Relaxed crystal structures

Sr3TaO5 (P4/mmm), relaxed in r2SCAN:
{"group": "P4/mmm", "cell": {"a": 6.135, "c": 3.925}, "sites": [["Sr", "1a", 0, 0, 0], ["Sr", "2e", 0, 0.5, 0.5], ["Ta", "1c", 0.5, 0.5, 0], ["O", "1d", 0.5, 0.5, 0.5], ["O", "4j", 0.2712, 0.2712, 0]]}

Sr3TaO5 (P4/mbm), relaxed in r2SCAN:
{"group": "P4/mbm", "cell": {"a": 5.527, "c": 9.075}, "sites": [["Sr", "2a", 0, 0, 0], ["Sr", "4f", 0, 0.5, 0.2784], ["Ta", "2b", 0, 0, 0.5], ["O", "2d", 0, 0.5, 0], ["O", "4e", 0, 0, 0.2684], ["O", "4h", 0.2092, 0.7092, 0.5]]}

Sr3TaO5 (Immm), relaxed in r2SCAN:
{"group": "Immm", "cell": {"a": 3.981, "b": 5.953, "c": 11.897}, "sites": [["Sr", "2a", 0, 0, 0], ["Sr", "4j", 0.5, 0, 0.2789], ["Ta", "2c", 0.5, 0.5, 0], ["O", "2d", 0.5, 0, 0.5], ["O", "8l", 0, 0.2345, 0.3801]]}

Sr3TaO5 (Cm), relaxed in r2SCAN:
{"group": "Cm", "cell": {"a": 7.164, "b": 11.995, "c": 7.15, "beta": 112.11}, "sites": [["Sr", "2a", 0, 0, 0], ["Sr", "2a", 0.4486, 0, 0.4482], ["Sr", "4b", 0.1743, 0.2233, 0.6866], ["Sr", "4b", 0.1858, 0.2791, 0.1722], ["Ta", "2a", 0.441, 0, 0.9317], ["Ta", "2a", 0.932, 0, 0.4419], ["O", "2a", 0.138, 0, 0.7157], ["O", "2a", 0.7156, 0, 0.1385], ["O", "4b", 0.0759, 0.1173, 0.3454], ["O", "4b", 0.2707, 0.3806, 0.4986], ["O", "4b", 0.3471, 0.1153, 0.079], ["O", "4b", 0.4956, 0.1177, 0.7679]]}

Sr3TaO5 (P-3), relaxed in r2SCAN:
{"group": "P-3", "cell": {"a": 5.87, "c": 32.299}, "sites": [["Sr", "1a", 0, 0, 0], ["Sr", "1b", 0, 0, 0.5], ["Sr", "2d", "2/3", "1/3", 0.0528], ["Sr", "2c", 0, 0, 0.117], ["Sr", "2d", "1/3", "2/3", 0.1799], ["Sr", "2c", 0, 0, 0.2338], ["Sr", "2d", "2/3", "1/3", 0.2943], ["Sr", "2c", 0, 0, 0.3421], ["Sr", "2d", "2/3", "1/3", 0.4003], ["Sr", "2d", "1/3", "2/3", 0.4131], ["Ta", "2d", "1/3", "2/3", 0.0768], ["Ta", "2d", "2/3", "1/3", 0.1567], ["Ta", "2d", "1/3", "2/3", 0.3138], ["O", "6g", 0.2572, 0.356, 0.0477], ["O", "6g", 0.561, 0.561, 0.1167], ["O", "6g", 0.354, 0.2554, 0.1855], ["O", "6g", 0.0922, 0.3508, 0.2845], ["O", "6g", 0.4172, 0.4432, 0.3551]]}

Sr3TaO5 (P3), relaxed in r2SCAN:
{"group": "P3", "cell": {"a": 5.867, "c": 14.446}, "sites": [["Ta", "1a", 0, 0, 0], ["Ta", "1b", "1/3", "2/3", 0.4133], ["Ta", "1c", "2/3", "1/3", 0.5865], ["Sr", "1c", "2/3", "1/3", 0.0492], ["Sr", "1b", "1/3", "2/3", 0.9506], ["Sr", "1b", "1/3", "2/3", 0.1909], ["Sr", "1c", "2/3", "1/3", 0.809], ["Sr", "1a", 0, 0, 0.2258], ["Sr", "1a", 0, 0, 0.7741], ["Sr", "1c", "2/3", "1/3", 0.3609], ["Sr", "1b", "1/3", "2/3", 0.6389], ["Sr", "1a", 0, 0, 0.5001], ["O", "3d", 0.2212, 0.3111, 0.0807], ["O", "3d", 0.3112, 0.0903, 0.9192], ["O", "3d", 0.2358, 0.3546, 0.3409], ["O", "3d", 0.5521, 0.5521, 0.5], ["O", "3d", 0.3543, 0.235, 0.6589]]}

Sr3TaO5 (P63/m), relaxed in r2SCAN:
{"group": "P6_3/m", "cell": {"a": 5.943, "c": 28.787}, "sites": [["Ta", "2b", 0, 0, 0], ["Ta", "4f", "1/3", "2/3", 0.2028], ["Sr", "4f", "2/3", "1/3", 0.0248], ["Sr", "4f", "1/3", "2/3", 0.0943], ["Sr", "4e", 0, 0, 0.114], ["Sr", "4f", "2/3", "1/3", 0.1873], ["Sr", "2a", 0, 0, 0.25], ["O", "12i", 0.2241, 0.3077, 0.0403], ["O", "12i", 0.2567, 0.3571, 0.1678], ["O", "6h", 0.5635, 0.5867, 0.25]]}

Sr3TaO5 (R-3), relaxed in r2SCAN:
{"group": "R-3", "cell": {"a": 5.94, "c": 86.481}, "sites": [["Ta", "3a", 0, 0, 0], ["Ta", "6c", 0, 0, 0.0301], ["Ta", "6c", "2/3", "1/3", 0.0972], ["Ta", "3b", 0, 0, 0.5], ["Sr", "6c", "2/3", "1/3", 0.0101], ["Sr", "6c", "1/3", "2/3", 0.0342], ["Sr", "6c", "2/3", "1/3", 0.059], ["Sr", "6c", 0, 0, 0.0662], ["Sr", "6c", "1/3", "2/3", 0.0893], ["Sr", "6c", 0, 0, 0.1057], ["Sr", "6c", "1/3", "2/3", 0.1293], ["Sr", "6c", "2/3", "1/3", 0.1346], ["Sr", "6c", 0, 0, 0.1587], ["O", "18f", 0.2363, 0.3144, 0.0137], ["O", "18f", 0.3039, 0.0685, 0.0416], ["O", "18f", 0.359, 0.1089, 0.0839], ["O", "18f", 0.443, 0.4173, 0.1108], ["O", "18f", 0.4179, 0.4434, 0.1532]]}

Sr3TaO5 (R3), relaxed in r2SCAN:
{"group": "R3", "cell": {"a": 5.929, "c": 43.576}, "sites": [["Ta", "3a", 0, 0, 0], ["Ta", "3a", "2/3", "1/3", 0.1328], ["Ta", "3a", "2/3", "1/3", 0.1953], ["Sr", "3a", "1/3", "2/3", 0.0128], ["Sr", "3a", "2/3", "1/3", 0.9818], ["Sr", "3a", "2/3", "1/3", 0.0611], ["Sr", "3a", 0, 0, 0.0756], ["Sr", "3a", "1/3", "2/3", 0.1239], ["Sr", "3a", 0, 0, 0.1735], ["Sr", "3a", "1/3", "2/3", 0.2072], ["Sr", "3a", "2/3", "1/3", 0.2632], ["Sr", "3a", 0, 0, 0.2622], ["O", "9b", 0.7771, 0.6911, 0.0254], ["O", "9b", 0.2217, 0.3107, 0.972], ["O", "9b", 0.7334, 0.6359, 0.1094], ["O", "9b", 0.4376, 0.4135, 0.1649], ["O", "9b", 0.7548, 0.6508, 0.2189]]}

NaSr8Ta3O15 (P3), relaxed in r2SCAN:
{"group": "P3", "cell": {"a": 5.866, "c": 14.372}, "sites": [["Ta", "1a", 0, 0, 0], ["Ta", "1b", "1/3", "2/3", 0.4126], ["Ta", "1c", "2/3", "1/3", 0.5858], ["Sr", "1c", "2/3", "1/3", 0.0488], ["Sr", "1b", "1/3", "2/3", 0.9504], ["Sr", "1b", "1/3", "2/3", 0.1901], ["Sr", "1c", "2/3", "1/3", 0.809], ["Sr", "1a", 0, 0, 0.2309], ["Sr", "1a", 0, 0, 0.77], ["Sr", "1c", "2/3", "1/3", 0.3629], ["Sr", "1b", "1/3", "2/3", 0.6365], ["Na", "1a", 0, 0, 0.5101], ["O", "3d", 0.2256, 0.3094, 0.0807], ["O", "3d", 0.3094, 0.0845, 0.9185], ["O", "3d", 0.2535, 0.3678, 0.3351], ["O", "3d", 0.5481, 0.5482, 0.4999], ["O", "3d", 0.365, 0.2479, 0.6634]]}

NaSr8Ta3O15 (P63/m), relaxed in r2SCAN:
{"group": "P6_3/m", "cell": {"a": 5.926, "c": 29.079}, "sites": [["Ta", "2b", 0, 0, 0], ["Ta", "4f", "1/3", "2/3", 0.2004], ["Sr", "4f", "2/3", "1/3", 0.025], ["Sr", "4f", "1/3", "2/3", 0.0922], ["Sr", "4e", 0, 0, 0.1145], ["Sr", "4f", "2/3", "1/3", 0.19], ["Na", "2a", 0, 0, 0.25], ["O", "12i", 0.2256, 0.3073, 0.0399], ["O", "12i", 0.2728, 0.3685, 0.1653], ["O", "6h", 0.549, 0.5919, 0.25]]}

Sr3TaO5 (P21), relaxed in r2SCAN:
{"group": "P2_1", "cell": {"a": 9.906, "b": 5.96, "c": 10.357, "beta": 108.78}, "sites": [["Sr", "2a", 0.0758, 0.0039, 0.109], ["Sr", "2a", 0.0862, 0.5149, 0.6042], ["Sr", "2a", 0.2918, 0, 0.502], ["Sr", "2a", 0.2966, 0.5629, 0.0063], ["Sr", "2a", 0.3356, 0.4878, 0.3602], ["Sr", "2a", 0.3432, 0.0732, 0.8488], ["Ta", "2a", 0.0043, 0.018, 0.7528], ["Ta", "2a", 0.4864, 0.5493, 0.7385], ["O", "2a", 0.1114, 0.2428, 0.3266], ["O", "2a", 0.1198, 0.3047, 0.8336], ["O", "2a", 0.1203, 0.5645, 0.1297], ["O", "2a", 0.124, 0.9632, 0.6355], ["O", "2a", 0.1263, 0.7087, 0.39], ["O", "2a", 0.141, 0.8573, 0.904], ["O", "2a", 0.3384, 0.3422, 0.6449], ["O", "2a", 0.4566, 0.3496, 0.1934], ["O", "2a", 0.4895, 0.9091, 0.0849], ["O", "2a", 0.4994, 0.6627, 0.5636]]}
